Relaxed point defects in Fe3CoSc2 (Cmcm)

Each is one defect in a periodic cell, named by the atoms that it adds and removes. Nearby atoms may have rearranged, and its site needn't be the most stable one. Unless it was free, the lattice is the bulk crystal's, which may come from another functional.

One Sc vacancy (Co8Fe24Sc15, net moment 56.3 μB), relaxed in r2SCAN:
47
Lattice="-5.0056 0 8.147 -5.0056 0 -8.147 5.0056 -8.5444 0" pbc="T T T"
Fe -1.272 -7.835 -6.095
Co -2.537 -5.669 -6.103
Fe -3.773 -3.521 -6.108
Co -5.006 -1.412 -6.098
Sc 0 -5.689 -4.791
Sc -2.505 -1.419 -4.571
Fe 0 -8.537 -4.06
Fe -2.503 -4.269 -4.076
Sc -2.489 -7.118 -3.557
Sc -5.006 -2.851 -3.537
Fe -3.763 -5.028 -2.082
Co 0 -7.131 -2.034
Fe -1.239 -5.027 -2.048
Fe 1.239 -5.027 -2.048
Co -2.504 -2.86 -2.03
Fe -6.266 -0.742 -2.013
Fe -3.746 -0.742 -2.013
Fe -1.259 -0.743 -2.032
Sc -5.006 -3.014 -0.455
Sc 0 -2.853 -0.506
Sc -2.658 -7.035 -0.446
Sc 2.658 -7.035 -0.446
Fe -2.469 -4.258 -0.001
Fe 2.469 -4.258 -0.001
Fe -5.006 0 -0.001
Fe 0 -0.015 0.014
Sc 0 -5.713 0.484
Sc -7.493 -1.416 0.502
Sc -2.518 -1.416 0.502
Fe -1.266 -7.802 2.034
Fe 1.266 -7.802 2.034
Co -2.469 -5.669 2.044
Fe -1.233 -3.521 2.039
Co -5.006 -1.428 2.035
Fe -3.734 -7.835 2.052
Fe -6.283 -3.51 2.06
Fe -3.728 -3.51 2.06
Sc 0 -5.695 3.556
Sc -2.501 -1.419 3.576
Fe -2.503 -4.269 4.071
Fe -5.006 -0.011 4.062
Sc -2.516 -7.118 4.59
Sc -5.006 -2.869 4.579
Co 0 -7.139 6.066
Fe -1.243 -5.028 6.065
Co -2.502 -2.86 6.117
Fe -3.746 -0.743 6.115

One Fe vacancy (Co8Fe23Sc16, net moment 52.7 μB), relaxed in r2SCAN:
47
Lattice="-5.0056 0 8.147 -5.0056 0 -8.147 5.0056 -8.5444 0" pbc="T T T"
Fe -1.255 -7.829 -6.141
Co -2.494 -5.699 -6.114
Fe -3.763 -3.529 -6.111
Co -5.006 -1.418 -6.147
Sc 0 -5.696 -4.599
Sc -2.498 -1.422 -4.578
Fe -2.496 -4.272 -4.073
Fe -5.006 -0.002 -4.113
Sc -2.498 -7.123 -3.569
Sc -5.006 -2.854 -3.559
Co 0 -7.132 -2.048
Fe -3.763 -5.015 -2.036
Fe -1.237 -5.013 -2.037
Fe 1.237 -5.013 -2.037
Co -2.494 -2.846 -2.033
Fe -6.272 -0.736 -2.038
Fe -3.739 -0.736 -2.038
Fe -1.255 -0.715 -2.006
Sc -2.473 -7.103 -0.509
Sc 2.473 -7.103 -0.509
Sc -5.006 -2.853 -0.512
Sc 0 -2.875 -0.489
Fe -2.503 -4.272 0
Fe 2.503 -4.272 0
Fe -5.006 0 0
Sc -5.006 -5.67 0.489
Sc 0 -5.692 0.512
Sc -7.478 -1.441 0.509
Sc -2.533 -1.441 0.509
Fe -3.75 -7.829 2.006
Fe -1.266 -7.809 2.038
Fe 1.266 -7.809 2.038
Co -2.511 -5.699 2.033
Fe -6.242 -3.531 2.037
Fe -3.769 -3.531 2.037
Fe -1.243 -3.529 2.036
Co -5.006 -1.412 2.048
Sc 0 -5.69 3.559
Sc -2.508 -1.422 3.569
Fe 0 -8.543 4.113
Fe -2.51 -4.272 4.073
Sc -2.508 -7.123 4.578
Sc -5.006 -2.848 4.599
Co 0 -7.126 6.147
Fe -1.243 -5.015 6.111
Co -2.511 -2.846 6.114
Fe -3.75 -0.715 6.141

One Co vacancy (Co7Fe24Sc16, net moment 53.6 μB), relaxed in r2SCAN:
47
Lattice="-5.0056 0 8.147 -5.0056 0 -8.147 5.0056 -8.5444 0" pbc="T T T"
Fe -1.254 -7.807 -6.11
Co -2.501 -5.695 -6.11
Fe -3.755 -3.517 -6.11
Co -5.006 -1.417 -6.11
Sc 0 -5.689 -4.578
Sc -2.531 -1.425 -4.565
Fe -2.493 -4.27 -4.077
Fe -5.006 -0.002 -4.063
Sc -2.504 -7.13 -3.564
Sc -5.006 -2.859 -3.573
Fe -1.258 -0.746 -2.061
Co 0 -7.136 -2.032
Fe -3.762 -5.024 -2.044
Fe -1.244 -5.024 -2.029
Fe 1.244 -5.024 -2.029
Co -2.503 -2.865 -2.037
Fe -6.263 -0.746 -2.012
Fe -3.748 -0.746 -2.012
Sc -5.006 -2.874 -0.562
Sc -2.502 -7.13 -0.509
Sc 2.502 -7.13 -0.509
Sc 0 -2.859 -0.501
Fe -7.499 -4.27 0.004
Fe -2.512 -4.27 0.004
Fe -5.006 -0.023 0.063
Sc -5.006 -5.689 0.504
Sc 0 -5.699 0.504
Sc -7.536 -1.425 0.491
Sc -2.475 -1.425 0.491
Fe -3.752 -7.807 2.037
Fe -1.256 -7.75 2.037
Fe 1.256 -7.75 2.037
Co -2.505 -5.695 2.037
Fe -6.252 -3.537 2.037
Fe -3.759 -3.537 2.037
Fe -1.251 -3.517 2.037
Sc 0 -5.699 3.57
Sc -2.475 -1.425 3.582
Fe -5.006 -0.023 4.01
Fe -2.512 -4.27 4.07
Sc -2.502 -7.13 4.583
Sc -5.006 -2.874 4.635
Co 0 -7.136 6.106
Fe -1.244 -5.024 6.103
Co -2.503 -2.865 6.11
Fe -3.748 -0.746 6.086
Fe -5.006 -0.002 8.137
